Relaxed structures from a DFT study of one triplet O2 molecule in hydrogenated amorphous silicon carbide (SiC:H) with 42% H (modelled as Si40C44H60)

They can include metastable forms, forms that only their symmetry keeps from distorting, and reference structures, such as a clean host or a free molecule. Many lattices were held, and may come from another functional. Learned potentials proposed many of the starting structures, and made any amorphous part.

A cell of the film with one added O2 (44 C, 60 H, 2 O and 40 Si atoms, net moment 2 μB), relaxed in r2SCAN+rVV10:
146
Lattice="11.5108 0.0147 0.3365 0.017 11.3964 0.351 0.337 0.3487 11.2962" pbc="T T T"
C 2.827 0.763 0.349
H 0.653 6.456 0.335
H 7.394 1.231 0.419
Si 1.069 1.439 0.51
H 10.272 3.765 0.525
H 2.852 4.269 0.548
C 3.841 3.802 0.614
H 6.605 8.034 0.579
H 8.884 6.18 0.661
C 7.997 0.48 0.979
Si 10.325 8.053 1.024
C 11.112 0.296 1.068
H 5.331 10.132 1.158
Si 9.578 1.454 1.302
H 6.831 5.401 1.511
C 9.403 6.548 1.556
H 4.107 3.709 1.671
H 10.148 5.777 1.807
Si 1.669 8.898 1.761
C 0.997 2.497 2.068
H 1.713 3.328 2.103
C 5.231 10.495 2.188
Si 6.703 0.148 2.345
H 1.896 5.691 2.278
H 4.698 6.675 2.336
Si 3.551 11.414 2.311
H 6.689 8.442 2.431
H 11.513 2.951 2.546
H 7.756 4.27 2.479
C 7.142 5.179 2.541
C 11.218 8.881 2.496
H 6.183 1.539 2.554
H 9.606 1.95 2.709
Si 2.305 7.033 2.768
H 8.274 8.978 2.843
Si 11.005 10.659 2.931
Si 8.271 6.625 2.999
C 2.746 9.852 2.983
H 3.754 2.245 3.147
H 6.243 4.939 3.103
C 4.175 7.183 3.162
C 7.463 8.308 3.193
C 3.33 1.252 3.334
Si 4.415 9.101 3.266
H 9.625 10.827 3.435
Si 1.48 1.451 3.606
H 11.407 4.968 3.867
C 0.627 11.15 4.079
H 3.82 0.86 4.233
C 1.225 7.713 4.248
Si 10.866 8.075 4.268
H 4.107 4.782 4.357
H 1.885 5.058 4.366
C 7.279 11.007 4.42
C 9.376 6.633 4.514
Si 1.795 9.676 4.553
H 8.315 11.318 4.558
H 0.629 3.411 4.705
Si 4.508 6.173 4.75
H 6.657 0.228 4.752
H 8.559 3.698 4.798
Si 6.914 9.197 4.783
H 6.453 4.763 5.016
Si 10.46 5.236 4.99
C 5.066 9.248 5.004
H 9.777 0.416 5.139
C 1.226 2.594 5.121
H 10.023 2.751 5.064
H 2.222 3.041 5.262
Si 1.594 6.197 5.262
C 9.501 3.666 5.362
C 6.267 5.755 5.444
H 4.798 8.283 5.463
C 10.584 9.147 5.834
Si 11 11.023 5.823
H 4.514 0.337 5.872
Si 7.978 6.567 5.867
C 3.195 6.594 6.13
C 7.562 8.307 6.334
Si 4.394 10.26 6.415
H 5.958 5.519 6.476
C 11.483 5.913 6.466
C 2.514 9.802 6.452
H 8.261 11.466 6.587
Si 0.588 2.117 6.837
H 3.423 5.857 6.916
Si 9.068 9.139 6.959
C 11.54 0.331 7.122
Si 11.395 7.776 7.051
Si 2.325 8.03 7.071
Si 9.182 3.764 7.193
C 8.442 5.52 7.437
C 8.472 10.888 7.491
H 8.145 2.789 7.635
H 5.384 7.144 7.585
Si 0.267 4.903 7.674
H 1.722 4.59 7.789
H 7.431 5.226 7.77
Si 6.381 8.219 7.792
C 5.493 9.853 7.927
Si 1.527 10.765 7.914
H 3.785 0.398 7.982
H 6.389 1.045 8.008
C 10.806 3.33 8.069
C 10.006 8.071 8.29
C 2.841 0.292 8.533
H 4.508 2.862 8.472
Si 6.883 11.033 8.488
Si 9.976 11.388 8.477
Si 2.175 2.049 8.637
Si 8.876 6.707 8.83
H 4.858 9.819 8.823
C 2.723 7.776 8.88
H 2.564 6.703 9.065
H 3.79 7.958 9.058
C 3.681 3.042 9.171
H 3.495 4.124 9.19
H 11.508 5.763 9.198
C 7.327 7.644 9.339
O 6.703 3.859 9.541
Si 10.414 9.418 9.507
C 0.647 10.042 9.47
C 9.93 0.873 9.735
Si 10.683 2.597 9.833
H 6.635 6.932 9.818
C 0.915 2.018 9.986
H 9.374 5.948 10.01
Si 1.694 8.683 10.156
C 7.242 10.645 10.264
O 7.066 4.584 10.469
H 11.491 6.971 10.547
H 4.799 11.011 10.514
Si 7.706 8.886 10.7
Si 3.348 11.18 10.661
H 6.388 11.018 10.83
Si 11.594 11.687 10.833
H 5.604 2.009 10.928
Si 4.209 2.543 10.942
C 0.506 7.543 10.976
Si 8.791 11.215 11.113
C 9.499 9.391 11.168
H 8.958 3.705 11.338
C 9.978 3.312 11.415
H 4.889 4.846 11.45
C 2.775 9.54 11.368
H 3.706 8.964 11.531

A cell of the film with one added O2 (44 C, 60 H, 2 O and 40 Si atoms, net moment 2 μB), relaxed in r2SCAN+rVV10:
146
Lattice="11.2553 -0.079 0.1815 -0.0796 11.4437 -0.0946 0.1815 -0.0948 11.2771" pbc="T T T"
Si 0.398 6.781 0.041
C 0.789 2.994 0.054
H 6.091 7.763 0.107
C 2.006 5.896 0.347
C 6.624 2.821 0.372
C 1.691 0.093 0.609
H 9.584 5.566 0.576
H 1.777 8.852 0.686
H 3.255 3.566 0.882
Si 7.898 1.585 1.006
Si 1.912 4.182 0.989
H 2.706 6.464 0.969
H 4.339 10.009 1.007
C 9.37 2.811 1.09
H 4.455 1.686 1.212
H 6.394 3.51 1.2
Si 8.836 7.985 1.164
Si 11.014 11.254 1.205
H 7.595 5.797 1.317
Si 11.006 2.045 1.568
C 10.698 7.645 1.556
C 8.035 9.682 1.626
H 8.987 3.67 1.656
H 6.971 9.429 1.76
H 11.219 8.542 1.899
C 7.833 6.622 2.001
C 4.192 1.415 2.236
Si 2.374 0.742 2.261
H 6.88 7.005 2.378
H 10.682 6.966 2.421
H 5.399 10.37 2.519
C 7.404 0.958 2.775
C 0.87 1.861 2.829
H 4.023 4.19 2.773
C 1.479 4.635 2.784
H 0.429 4.983 2.761
O 4.27 7.758 2.793
H 8.373 6.202 2.859
Si 5.545 0.344 3.045
C 10.437 10.802 2.988
Si 8.496 10.89 3.036
H 2.081 5.508 3.059
Si 4.295 2.888 3.427
H 8.563 3.415 3.539
O 3.546 7.872 3.776
H 9.663 8.155 3.827
H 2.119 10.077 3.785
C 2.021 11.167 3.765
Si 1.439 3.181 3.923
Si 0.368 0.512 4.007
Si 7.545 2.418 3.954
Si 10.149 9.461 4.339
C 5.867 3.121 4.359
H 6.068 5.893 4.355
H 6.974 8.207 4.631
C 2.996 2.463 4.706
C 5.03 0.324 4.875
C 8.636 10.402 4.874
Si 3.155 0.583 5.125
H 9.794 4.696 5.111
H 3.29 5.432 5.135
H 5.214 10.781 5.165
Si 5.731 4.762 5.259
H 0.873 8.577 5.366
Si 5.86 1.794 5.724
C 7.807 1.86 5.729
Si 7.612 9.075 5.664
Si 0.093 3.09 5.752
H 10.22 6.646 5.803
C 11.198 9.01 5.835
C 10.965 1.081 5.931
C 3.946 4.98 5.893
Si 9.101 0.492 6.1
C 9.887 4.166 6.066
H 0.224 9.991 6.207
Si 3.238 3.29 6.335
H 4.412 8.308 6.549
Si 8.275 3.456 6.648
H 6.226 10.959 6.65
H 4.004 5.703 6.712
C 6.813 4.749 6.8
H 10.157 4.924 6.809
Si 10.207 7.706 6.84
C 6.561 9.951 6.838
C 2.571 0.261 6.945
H 2.506 8.988 6.915
C 1.47 3.081 7.102
C 8.405 8.103 7.138
C 4.783 2.366 7.175
Si 1.027 1.225 7.277
H 2.801 7.141 7.516
Si 5.242 8.993 7.573
Si 7.3 6.495 7.734
C 8.769 0.045 7.897
H 0.179 6.1 7.851
Si 2.63 10.096 7.878
H 8.657 2.942 7.988
H 1.25 3.619 8.034
Si 3.976 0.875 8.065
Si 5.782 3.694 8.093
Si 7.872 9.85 8.121
H 7.921 0.69 8.192
H 2.368 5.736 8.423
C 10.972 6.957 8.404
H 10.477 9.781 8.438
C 4.395 10.488 8.411
H 9.583 0.339 8.549
C 2.724 6.773 8.546
C 5.922 7.525 8.639
H 8.398 4.482 8.732
H 6.759 2.913 8.89
C 0.497 0.857 9.067
C 8.202 5.502 9.054
H 3.018 2.673 9.178
Si 4.464 6.534 9.312
Si 1.196 7.698 9.258
H 10.841 1.357 9.44
C 4.816 4.697 9.35
C 1.593 9.558 9.377
H 3.842 4.224 9.507
Si 11.259 10.452 9.51
C 3.305 1.708 9.62
H 10.154 3.071 9.584
Si 9.679 6.353 9.693
C 7.167 9.953 9.929
H 7.569 5.421 9.952
Si 5.355 10.589 10.018
H 9.284 8.611 10.087
Si 7.006 8.116 10.175
H 4.113 1.952 10.316
H 5.347 4.522 10.298
H 5.564 0.564 10.5
Si 1.707 1.372 10.5
C 8.81 7.743 10.542
H 2.626 5.761 10.63
H 4.374 6.902 10.737
H 7.295 3.309 10.863
Si 10.584 3.523 10.936
C 10.495 5.356 11.039
H 4.466 8.611 11.132
Si 2.435 9.859 11.078
C 10.268 10.352 11.078
H 5.869 2.351 11.245
C 4.288 9.688 11.237
H 10.421 9.29 11.294
Si 8.38 10.657 11.296

A cell of the film with one added O2 (44 C, 60 H, 2 O and 40 Si atoms, net moment 2 μB), relaxed in r2SCAN+rVV10:
146
Lattice="11.2553 -0.079 0.1815 -0.0796 11.4437 -0.0946 0.1815 -0.0948 11.2771" pbc="T T T"
C 0.804 3.002 0.046
Si 0.385 6.785 0.032
C 2.002 5.915 0.344
C 6.624 2.841 0.395
H 9.576 5.561 0.548
C 1.696 0.102 0.601
H 1.782 8.865 0.682
H 3.291 3.589 0.828
Si 7.897 1.587 0.996
Si 1.943 4.191 0.969
H 2.69 6.489 0.974
H 4.357 10.013 0.988
C 9.378 2.807 1.071
Si 8.798 7.986 1.113
H 4.467 1.677 1.199
H 6.398 3.51 1.24
Si 11.021 11.26 1.193
H 6.693 6.717 1.389
C 10.654 7.641 1.531
Si 11.016 2.052 1.56
H 8.998 3.668 1.636
C 8.028 9.685 1.594
H 6.961 9.448 1.735
H 8.036 5.66 1.816
C 7.671 6.691 1.875
H 11.157 8.546 1.882
C 4.202 1.406 2.222
Si 2.382 0.749 2.251
H 10.64 6.961 2.395
H 5.388 10.35 2.518
H 4.06 4.173 2.747
C 7.404 0.936 2.76
C 0.875 1.872 2.826
C 1.558 4.642 2.775
H 0.545 5.071 2.751
H 7.502 6.92 2.929
Si 5.549 0.327 3.031
H 2.227 5.465 3.045
C 10.448 10.804 2.974
Si 8.503 10.878 3.014
Si 4.313 2.877 3.414
H 8.622 3.308 3.499
O 9.655 5.323 3.64
C 2.031 11.166 3.748
H 9.697 8.153 3.817
H 2.128 10.075 3.757
Si 7.564 2.388 3.943
Si 1.443 3.196 3.916
Si 0.381 0.514 3.997
C 5.889 3.111 4.349
Si 10.168 9.463 4.328
O 8.749 5.727 4.364
H 6.061 5.893 4.37
H 6.981 8.207 4.609
C 3.004 2.458 4.692
C 5.042 0.319 4.863
C 8.65 10.394 4.854
Si 3.166 0.576 5.111
H 3.306 5.411 5.133
H 5.22 10.774 5.15
Si 5.745 4.746 5.261
H 0.892 8.607 5.38
Si 7.628 9.066 5.641
Si 5.882 1.782 5.715
C 7.834 1.85 5.716
Si 0.124 3.078 5.792
H 10.339 6.651 5.827
C 11.21 9.031 5.836
C 10.992 1.071 5.922
C 3.962 4.962 5.894
H 10.044 5.014 5.963
Si 9.125 0.483 6.08
H 0.222 10.02 6.202
Si 3.268 3.268 6.326
C 9.982 4.085 6.524
H 4.414 8.332 6.496
H 6.251 10.957 6.619
Si 8.262 3.403 6.726
H 4.017 5.685 6.712
C 6.817 4.725 6.809
Si 10.232 7.719 6.844
C 6.577 9.947 6.811
C 2.587 0.242 6.929
H 2.504 8.974 6.916
C 1.534 3.048 7.101
C 8.417 8.082 7.109
C 4.807 2.346 7.164
Si 1.054 1.208 7.272
H 2.778 7.162 7.498
Si 5.247 8.995 7.532
H 10.238 4.353 7.558
Si 7.302 6.475 7.719
H 0.187 6.127 7.833
C 8.795 0.033 7.871
Si 2.639 10.087 7.87
Si 3.989 0.862 8.05
H 1.3 3.606 8.018
H 8.431 2.809 8.075
Si 5.754 3.693 8.104
Si 7.886 9.848 8.093
H 7.944 0.674 8.167
H 2.358 5.755 8.405
C 10.976 6.971 8.406
H 10.49 9.782 8.431
C 4.407 10.478 8.389
H 9.603 0.325 8.53
C 2.711 6.792 8.528
C 5.918 7.524 8.591
H 8.338 4.453 8.786
H 6.672 2.941 8.982
C 0.51 0.857 9.058
C 8.181 5.493 9.067
H 3.04 2.662 9.167
C 4.74 4.707 9.31
Si 4.453 6.551 9.281
Si 1.194 7.71 9.258
H 10.855 1.364 9.418
H 3.736 4.278 9.385
C 1.601 9.566 9.375
Si 11.268 10.456 9.504
C 3.32 1.696 9.608
H 10.169 3.065 9.569
Si 9.674 6.349 9.672
C 7.177 9.971 9.889
H 7.557 5.464 9.975
H 9.288 8.616 10.046
Si 5.367 10.598 9.992
Si 7.003 8.138 10.112
H 4.131 1.936 10.301
H 5.201 4.481 10.283
H 5.582 0.575 10.465
Si 1.72 1.376 10.491
C 8.8 7.752 10.495
H 2.628 5.801 10.629
H 4.377 6.923 10.706
H 7.291 3.349 10.9
Si 10.595 3.522 10.921
C 10.495 5.355 11.017
H 4.469 8.629 11.097
Si 2.443 9.87 11.072
C 10.271 10.358 11.067
C 4.297 9.706 11.217
H 5.866 2.381 11.262
H 6.226 7.741 11.298
H 10.416 9.295 11.284
Si 8.381 10.665 11.271

A cell of the film with one added O2 (44 C, 60 H, 2 O and 40 Si atoms, net moment 2 μB), relaxed in r2SCAN+rVV10:
146
Lattice="11.2553 -0.079 0.1815 -0.0796 11.4437 -0.0946 0.1815 -0.0948 11.2771" pbc="T T T"
C 0.838 2.951 0.043
Si 0.448 6.738 0.029
H 6.142 7.722 0.098
C 2.055 5.851 0.332
C 6.674 2.779 0.362
C 1.741 0.051 0.599
H 9.632 5.524 0.565
H 1.828 8.809 0.674
H 3.305 3.522 0.871
Si 7.948 1.542 0.996
Si 1.962 4.139 0.978
H 2.756 6.42 0.952
H 4.39 9.964 0.995
C 9.42 2.768 1.08
H 4.506 1.643 1.201
H 6.441 3.466 1.191
Si 8.888 7.943 1.152
Si 11.064 11.211 1.194
H 7.621 5.769 1.294
C 10.75 7.603 1.544
Si 11.056 2.002 1.558
H 9.037 3.628 1.646
C 8.086 9.639 1.615
H 0.016 8.578 1.707
H 7.022 9.385 1.748
C 7.885 6.578 1.988
Si 2.424 0.7 2.25
C 4.242 1.372 2.225
H 10.733 6.924 2.41
H 6.946 6.967 2.392
H 5.45 10.327 2.508
H 0.48 4.941 2.749
O 4.343 7.637 2.686
C 7.454 0.915 2.764
C 0.92 1.819 2.818
H 4.075 4.147 2.761
C 1.53 4.593 2.773
H 8.436 6.135 2.828
Si 5.595 0.301 3.034
H 2.132 5.466 3.047
Si 8.547 10.847 3.025
C 10.487 10.759 2.977
Si 4.346 2.845 3.416
H 8.614 3.372 3.529
O 3.799 7.905 3.753
H 9.712 8.112 3.815
H 2.169 10.034 3.773
C 2.071 11.125 3.754
Si 7.596 2.375 3.944
Si 1.49 3.139 3.912
Si 0.419 0.469 3.996
C 5.917 3.078 4.348
H 6.124 5.848 4.344
Si 10.2 9.418 4.328
H 7.025 8.165 4.62
C 3.046 2.42 4.694
C 5.08 0.281 4.864
C 8.686 10.359 4.863
Si 3.206 0.54 5.114
H 9.844 4.654 5.102
H 3.342 5.389 5.121
Si 5.783 4.719 5.248
H 5.263 10.737 5.153
H 0.923 8.532 5.354
Si 5.91 1.75 5.713
C 7.857 1.817 5.718
Si 0.143 3.047 5.74
Si 7.663 9.032 5.653
H 10.27 6.602 5.792
C 11.249 8.965 5.823
C 11.016 1.038 5.92
C 3.997 4.938 5.881
Si 9.152 0.449 6.089
C 9.937 4.123 6.056
H 0.277 9.946 6.195
Si 3.289 3.247 6.323
H 4.462 8.264 6.541
Si 8.325 3.412 6.638
H 6.276 10.916 6.639
H 4.054 5.662 6.699
C 6.864 4.706 6.79
H 10.207 4.88 6.8
Si 10.258 7.663 6.829
C 6.611 9.908 6.828
C 2.621 0.219 6.934
H 2.556 8.946 6.904
C 1.521 3.038 7.091
C 8.456 8.06 7.127
C 4.834 2.323 7.164
Si 1.077 1.183 7.266
H 2.853 7.102 7.506
Si 5.292 8.95 7.563
Si 7.351 6.452 7.724
H 0.23 6.057 7.84
C 8.82 0.002 7.886
Si 2.681 10.054 7.867
H 8.707 2.899 7.978
H 1.301 3.577 8.023
Si 4.026 0.833 8.054
Si 5.832 3.651 8.083
Si 7.923 9.807 8.111
H 7.972 0.648 8.181
H 2.419 5.695 8.409
C 11.023 6.914 8.393
H 10.527 9.739 8.426
C 4.445 10.445 8.4
H 9.634 0.296 8.538
C 2.774 6.732 8.535
C 5.972 7.482 8.629
H 8.447 4.439 8.722
H 6.808 2.871 8.882
C 8.252 5.46 9.044
C 0.547 0.814 9.056
H 3.067 2.63 9.168
Si 1.246 7.655 9.247
C 4.861 4.653 9.336
Si 4.514 6.491 9.302
H 10.891 1.315 9.429
C 1.643 9.515 9.367
H 3.884 4.184 9.48
Si 11.309 10.41 9.499
C 3.356 1.665 9.609
H 10.204 3.028 9.574
Si 9.729 6.31 9.682
H 7.619 5.378 9.942
C 7.217 9.91 9.918
Si 5.406 10.547 10.007
H 9.335 8.568 10.075
Si 7.057 8.074 10.164
H 4.163 1.909 10.305
H 5.382 4.47 10.288
H 5.614 0.522 10.489
Si 1.757 1.329 10.489
C 8.861 7.701 10.531
H 2.673 5.713 10.614
H 4.425 6.858 10.727
H 7.346 3.268 10.855
Si 10.634 3.48 10.925
C 10.544 5.313 11.028
H 4.516 8.569 11.116
Si 2.485 9.817 11.067
C 10.319 10.31 11.066
H 5.92 2.308 11.232
C 4.338 9.646 11.224
H 10.471 9.247 11.282
Si 8.43 10.615 11.285

A cell of the film with one added O2 (44 C, 60 H, 2 O and 40 Si atoms, net moment 2 μB), relaxed in r2SCAN+rVV10:
146
Lattice="11.2553 -0.079 0.1815 -0.0796 11.4437 -0.0946 0.1815 -0.0948 11.2771" pbc="T T T"
C 0.781 2.991 0.025
Si 0.362 6.774 0.012
C 1.979 5.904 0.324
C 6.601 2.828 0.372
H 9.554 5.55 0.529
C 1.674 0.091 0.58
H 1.758 8.853 0.662
H 3.267 3.577 0.808
Si 1.919 4.179 0.948
Si 7.875 1.575 0.975
C 9.355 2.795 1.05
H 2.666 6.478 0.956
H 4.333 10.004 0.967
Si 8.775 7.976 1.092
H 4.444 1.666 1.178
H 6.377 3.5 1.215
Si 10.999 11.248 1.172
H 6.651 6.754 1.411
Si 10.994 2.04 1.539
C 10.63 7.63 1.51
H 8.976 3.657 1.615
C 8.005 9.675 1.573
H 6.939 9.438 1.714
H 7.978 5.651 1.767
C 7.644 6.69 1.861
H 11.133 8.533 1.864
Si 2.359 0.737 2.229
C 4.179 1.395 2.201
H 10.615 6.947 2.372
H 5.364 10.338 2.497
C 7.381 0.924 2.738
H 4.036 4.162 2.727
H 0.518 5.054 2.729
C 0.852 1.861 2.805
C 1.533 4.63 2.754
H 7.516 6.901 2.924
Si 5.526 0.316 3.01
H 2.198 5.457 3.024
C 10.425 10.793 2.953
Si 8.481 10.867 2.993
Si 4.291 2.865 3.393
H 8.603 3.293 3.48
O 9.634 5.308 3.612
H 2.105 10.064 3.735
C 2.009 11.155 3.726
H 9.675 8.142 3.797
Si 7.542 2.376 3.923
Si 1.421 3.184 3.895
Si 0.359 0.502 3.976
C 5.867 3.1 4.327
O 8.728 5.706 4.34
H 6.036 5.883 4.349
Si 10.146 9.452 4.308
H 6.957 8.198 4.586
C 2.982 2.446 4.671
C 5.019 0.308 4.842
C 8.626 10.383 4.832
Si 3.143 0.564 5.089
H 3.283 5.399 5.112
H 5.198 10.763 5.129
Si 5.722 4.735 5.24
H 0.87 8.598 5.361
Si 7.605 9.054 5.62
Si 5.859 1.771 5.694
C 7.811 1.839 5.696
Si 0.102 3.066 5.771
H 10.318 6.64 5.804
C 11.187 9.021 5.816
C 10.969 1.058 5.901
C 3.938 4.949 5.873
H 10.025 5.001 5.94
Si 9.102 0.471 6.059
H 0.196 10.01 6.183
Si 3.245 3.255 6.305
C 9.96 4.073 6.502
H 4.39 8.321 6.474
H 6.228 10.946 6.598
Si 8.239 3.392 6.705
H 3.994 5.673 6.691
C 6.794 4.713 6.788
Si 10.209 7.707 6.822
C 6.554 9.935 6.79
C 2.564 0.229 6.908
H 2.48 8.961 6.896
C 4.784 2.334 7.143
C 1.511 3.035 7.081
C 8.394 8.069 7.087
Si 1.032 1.195 7.251
H 10.216 4.342 7.536
H 2.752 7.145 7.475
Si 5.224 8.983 7.51
Si 7.279 6.463 7.698
H 0.164 6.115 7.813
Si 2.616 10.074 7.849
C 8.772 0.021 7.851
Si 3.966 0.849 8.029
H 1.277 3.593 7.997
H 7.922 0.662 8.146
H 8.41 2.798 8.054
Si 5.731 3.68 8.083
Si 7.863 9.836 8.072
H 2.333 5.741 8.387
C 10.953 6.96 8.385
H 10.467 9.77 8.411
C 4.384 10.465 8.368
H 9.581 0.313 8.509
C 2.687 6.778 8.507
C 5.895 7.512 8.569
H 8.316 4.442 8.764
C 0.487 0.845 9.037
H 6.65 2.927 8.959
C 8.158 5.482 9.046
H 3.017 2.65 9.145
Si 1.17 7.698 9.237
C 4.72 4.695 9.291
Si 4.43 6.539 9.259
H 10.832 1.352 9.396
H 3.719 4.263 9.375
C 1.578 9.554 9.354
H 10.146 3.053 9.548
Si 11.245 10.444 9.483
C 3.297 1.684 9.586
Si 9.651 6.337 9.652
C 7.154 9.958 9.869
H 7.534 5.452 9.954
H 9.264 8.604 10.026
Si 5.344 10.586 9.971
Si 6.98 8.125 10.09
H 4.108 1.924 10.28
H 5.189 4.475 10.262
H 5.559 0.563 10.445
Si 1.697 1.364 10.469
C 8.776 7.74 10.474
H 2.605 5.791 10.609
H 4.352 6.912 10.683
H 7.268 3.334 10.875
Si 10.572 3.511 10.9
C 10.471 5.344 10.997
C 10.249 10.346 11.046
H 4.446 8.617 11.08
Si 2.42 9.858 11.052
H 5.843 2.368 11.241
C 4.273 9.693 11.197
Si 8.358 10.654 11.25
H 6.202 7.726 11.274
H 10.394 9.283 11.263

A cell of the film with one added O2 (44 C, 60 H, 2 O and 40 Si atoms, net moment 2 μB), relaxed in r2SCAN+rVV10:
146
Lattice="11.3069 0.6532 0.2007 0.643 11.8084 0.0345 0.1989 0.0314 11.1319" pbc="T T T"
C 3.976 2.856 0.414
Si 8.927 5.268 0.358
H 11.115 6.181 0.54
H 3.042 10.396 0.507
H 3.581 1.861 0.631
C 10.313 12.188 0.57
H 1.617 6.107 0.711
Si 9.073 2.157 0.814
C 7.153 2.282 0.782
Si 5.665 5.456 0.941
H 5.378 6.923 0.934
Si 1.451 8.524 0.904
C 10.849 9.28 1.075
Si 6.554 0.587 1.247
C 10.318 6.099 1.289
H 1.532 4.356 1.45
C 7.419 5.145 1.617
H 5.541 10.263 1.665
H 5.207 0.715 1.819
Si 3.953 4.057 1.831
C 8.18 8.255 1.867
Si 10.066 10.942 2.022
H 10.705 5.449 2.08
Si 10.065 7.828 2.054
H 3.011 1.083 2.244
Si 7.478 3.373 2.29
C 2.187 4.485 2.316
O 0.565 1.027 2.413
C 9.264 2.856 2.536
H 10.051 3.604 2.62
C 2.144 8.513 2.631
C 8.221 11.426 2.551
H 2.071 5.489 2.724
Si 7.545 6.658 2.69
C 5.623 9.982 2.725
H 2.794 7.649 2.819
H 5.025 9.073 2.809
H 2.741 9.417 2.804
Si 7.494 9.74 3.023
H 1.86 3.77 3.08
C 3.486 1.113 3.227
H 0.438 6.202 3.287
H 9.355 2.144 3.355
Si 4.637 2.622 3.466
H 5.322 5.877 3.498
O 0.457 1.223 3.621
C 6.539 2.507 3.609
H 8.663 6.431 3.653
C 5.988 6.718 3.738
H 5.39 7.623 3.656
C 10.997 7.605 3.791
Si 0.721 8.537 3.821
C 10.894 10.666 3.779
H 2.675 1.316 3.943
Si 4.856 11.301 3.855
H 11.506 11.543 4.046
Si 7.096 0.754 4.076
H 8.065 4.907 4.574
H 3.791 10.589 4.633
H 3.279 5.605 4.806
C 8.032 9.651 4.927
H 0.93 4.21 4.98
C 6.151 11.935 5.007
H 9.303 1.308 5.178
C 4.509 3.21 5.228
H 1.299 8.681 5.187
Si 9.637 10.684 5.235
Si 6.407 3.361 5.266
C 8.465 0.627 5.368
C 7.47 4.859 5.501
Si 6.591 6.501 5.481
Si 10.389 7.176 5.62
H 1.491 2.74 5.736
Si 3.254 4.456 5.763
C 1.478 3.832 5.855
Si 8.276 8.033 5.853
Si 4.884 1.533 6.08
H 9.474 3.343 6.14
Si 6.713 10.517 6.059
H 2.609 0.738 6.308
H 11.46 7.906 6.343
H 5.621 9.524 6.312
H 5.472 6.574 6.455
C 6.54 2.149 6.65
Si 8.811 4.527 6.766
C 3.387 0.989 7.043
H 10.927 9.512 7.028
C 10.212 10.337 7.016
H 0.771 11.731 7.027
Si 7.779 0.858 7.118
H 3.619 5.051 7.071
C 10.169 5.816 7.082
H 11.1 2.522 7.303
Si 0.42 4.175 7.388
H 2.65 8.003 7.496
H 2.983 1.777 7.688
C 8.349 8.149 7.725
C 7.427 11.157 7.705
H 4.182 11.901 7.679
H 5.454 4.281 7.834
Si 11.05 11.665 8.03
Si 6.415 3.177 8.084
Si 8.744 9.864 8.148
C 11.099 3.163 8.188
H 7.376 7.92 8.172
H 6.527 6.266 8.329
H 11.499 8.429 8.252
C 8.059 4.011 8.398
H 3.186 10.612 8.517
Si 9.655 7.016 8.566
C 2.756 7.912 8.589
C 9.005 1.008 8.699
H 0.547 2.073 8.659
H 2.479 4.301 8.749
C 1.512 4.819 8.836
H 3.815 7.68 8.782
H 4.602 2.165 9.046
Si 9.452 2.921 9.071
C 11.213 7.898 9.174
Si 6.485 11.927 9.238
C 5.665 1.979 9.264
Si 7.291 5.479 9.32
Si 2.366 9.644 9.273
Si 1.616 6.624 9.36
C 11.872 10.797 9.445
H 5.146 11.293 9.357
H 1.024 4.371 9.722
H 5.011 4.903 9.88
C 9.134 9.78 9.988
C 8.618 6.541 10.143
H 0.882 0.778 10.311
Si 10.862 9.375 10.251
Si 9.186 11.648 10.329
C 5.968 4.742 10.4
H 3.598 3.281 10.694
H 6.714 8.553 10.707
Si 0.916 11.267 10.686
Si 5.919 2.886 10.838
C 9.796 3.575 10.828
C 7.373 11.578 10.813
H 10.891 3.679 10.91
Si 8.167 8.339 10.978
H 7.185 10.524 11.014
C 2.334 10.066 11.143
C 2.12 6.931 11.162
H 3.225 6.921 11.175
